Relaxed structures: Tl2HgSiTe4

In Tl2HgSiTe4, a fraction x of the Hg atoms was replaced by Cd. Every composition used one cell of 16 atoms with 2 of these sites, and the atoms and the lattice relaxed.

Tl2HgSiTe4 (I-42m), relaxed in HSE06 (VASP):
{"group": "I-42m", "cell": {"a": 8.561, "c": 7.145}, "sites": [["Hg", "2a", 0, 0, 0], ["Si", "2b", 0, 0, 0.5], ["Te", "8i", 0.1667, 0.1667, 0.7146], ["Tl", "4c", 0, 0.5, 0]]}

Tl4CdHgSi2Te8 (P-42m), relaxed in PBEsol (VASP):
{"group": "P-42m", "cell": {"a": 8.331, "c": 6.985}, "sites": [["Cd", "1a", 0, 0, 0], ["Hg", "1b", 0.5, 0.5, 0.5], ["Si", "1c", 0, 0, 0.5], ["Si", "1d", 0.5, 0.5, 0], ["Te", "4n", 0.1738, 0.1738, 0.7189], ["Te", "4n", 0.3257, 0.3257, 0.2176], ["Tl", "2e", 0, 0.5, 0], ["Tl", "2f", 0, 0.5, 0.5]]}

Tl2CdSiTe4 (I-42m), relaxed in HSE06 (VASP):
{"group": "I-42m", "cell": {"a": 8.573, "c": 7.123}, "sites": [["Cd", "2a", 0, 0, 0], ["Si", "2b", 0, 0, 0.5], ["Te", "8i", 0.1665, 0.1665, 0.7149], ["Tl", "4c", 0, 0.5, 0]]}

Tl2CdSiTe4 (I-42m), relaxed in PBEsol (VASP):
{"group": "I-42m", "cell": {"a": 8.337, "c": 6.976}, "sites": [["Cd", "2a", 0, 0, 0], ["Si", "2b", 0, 0, 0.5], ["Te", "8i", 0.1737, 0.1737, 0.7188], ["Tl", "4c", 0, 0.5, 0]]}

Tl2CdSiTe4 (I-42m), relaxed in r2SCAN (VASP):
{"group": "I-42m", "cell": {"a": 8.572, "c": 7.123}, "sites": [["Cd", "2a", 0, 0, 0], ["Si", "2b", 0, 0, 0.5], ["Te", "8i", 0.1674, 0.1674, 0.7159], ["Tl", "4c", 0, 0.5, 0]]}
